Relaxed crystal structures

KAg3Te2 (C2/m), relaxed in HSEsol:
{"group": "C2/m", "cell": {"a": 17.319, "b": 4.528, "c": 9.109, "beta": 114.09}, "sites": [["K", "4i", 0.1341, 0, 0.0502], ["Ag", "4i", 0.0624, 0, 0.4086], ["Ag", "4i", 0.3089, 0, 0.5429], ["Ag", "4i", 0.4122, 0, 0.3718], ["Te", "4i", 0.204, 0, 0.7043], ["Te", "4i", 0.482, 0, 0.7821]]}

AgBiTe2 (R-3m), relaxed in HSEsol:
{"group": "R-3m", "cell": {"a": 4.349, "c": 20.732}, "sites": [["Ag", "3a", 0, 0, 0], ["Bi", "3b", 0, 0, 0.5], ["Te", "6c", 0, 0, 0.2557]]}

AgBiTe2 (P3221), relaxed in HSEsol:
{"group": "P3_221", "cell": {"a": 4.379, "c": 20.563}, "sites": [["Ag", "3a", 0.3326, 0, "2/3"], ["Bi", "3b", 0.3227, 0, "1/6"], ["Te", "6c", 0.0507, 0.3851, 0.5886]]}

KAgTe (P4/nmm), relaxed in HSEsol:
{"group": "P4/nmm", "origin": 2, "cell": {"a": 4.747, "c": 7.871}, "sites": [["Ag", "2a", 0.75, 0.25, 0], ["Te", "2c", 0.25, 0.25, 0.2115], ["K", "2c", 0.25, 0.25, 0.6696]]}

YAgTe2 (R-3m), relaxed in HSEsol:
{"group": "R-3m", "cell": {"a": 4.343, "c": 20.676}, "sites": [["Ag", "3a", 0, 0, 0], ["Y", "3b", 0, 0, 0.5], ["Te", "6c", 0, 0, 0.2517]]}

AgScTe2 (R-3m), relaxed in HSEsol:
{"group": "R-3m", "cell": {"a": 4.165, "c": 20.706}, "sites": [["Ag", "3a", 0, 0, 0], ["Sc", "3b", 0, 0, 0.5], ["Te", "6c", 0, 0, 0.2468]]}

AgSbTe2 (R-3m), relaxed in HSEsol:
{"group": "R-3m", "cell": {"a": 4.291, "c": 20.464}, "sites": [["Ag", "3a", 0, 0, 0], ["Sb", "3b", 0, 0, 0.5], ["Te", "6c", 0, 0, 0.2534]]}

NaAgTe (F-43m), relaxed in HSEsol:
{"group": "F-43m", "cell": {"a": 6.81}, "sites": [["Te", "4a", 0, 0, 0], ["Ag", "4c", 0.25, 0.25, 0.25], ["Na", "4d", 0.75, 0.75, 0.75]]}

RbAgTe (P4/nmm), relaxed in HSEsol:
{"group": "P4/nmm", "origin": 2, "cell": {"a": 4.853, "c": 8.077}, "sites": [["Ag", "2a", 0.75, 0.25, 0], ["Te", "2c", 0.25, 0.25, 0.1982], ["Rb", "2c", 0.25, 0.25, 0.6684]]}

RbKAg2Te2 (P4mm), relaxed in HSEsol:
{"group": "P4mm", "cell": {"a": 4.799, "c": 8.017}, "sites": [["Ag", "2c", 0.5, 0, 0], ["Te", "1a", 0, 0, 0.2051], ["Te", "1b", 0.5, 0.5, 0.7978], ["K", "1b", 0.5, 0.5, 0.3204], ["Rb", "1a", 0, 0, 0.6622]]}

NaAgTe (P4/nmm), relaxed in HSEsol:
{"group": "P4/nmm", "origin": 2, "cell": {"a": 4.491, "c": 7.422}, "sites": [["Ag", "2a", 0.75, 0.25, 0], ["Te", "2c", 0.25, 0.25, 0.2433], ["Na", "2c", 0.25, 0.25, 0.6696]]}

KAgTe (P63/mmc), relaxed in HSEsol:
{"group": "P6_3/mmc", "cell": {"a": 4.737, "c": 9.58}, "sites": [["K", "2a", 0, 0, 0], ["Ag", "2c", "1/3", "2/3", 0.25], ["Te", "2d", "1/3", "2/3", 0.75]]}

NaAgTe (Pnma), relaxed in HSEsol:
{"group": "Pnma", "cell": {"a": 7.714, "b": 4.55, "c": 8.37}, "sites": [["Na", "4c", 0.027, 0.25, 0.6802], ["Ag", "4c", 0.1239, 0.25, 0.0553], ["Te", "4c", 0.759, 0.25, 0.1232]]}

KAgTe (P-6m2), relaxed in HSEsol:
{"group": "P-6m2", "cell": {"a": 4.717, "c": 4.917}, "sites": [["K", "1a", 0, 0, 0], ["Ag", "1d", "1/3", "2/3", 0.5], ["Te", "1f", "2/3", "1/3", 0.5]]}
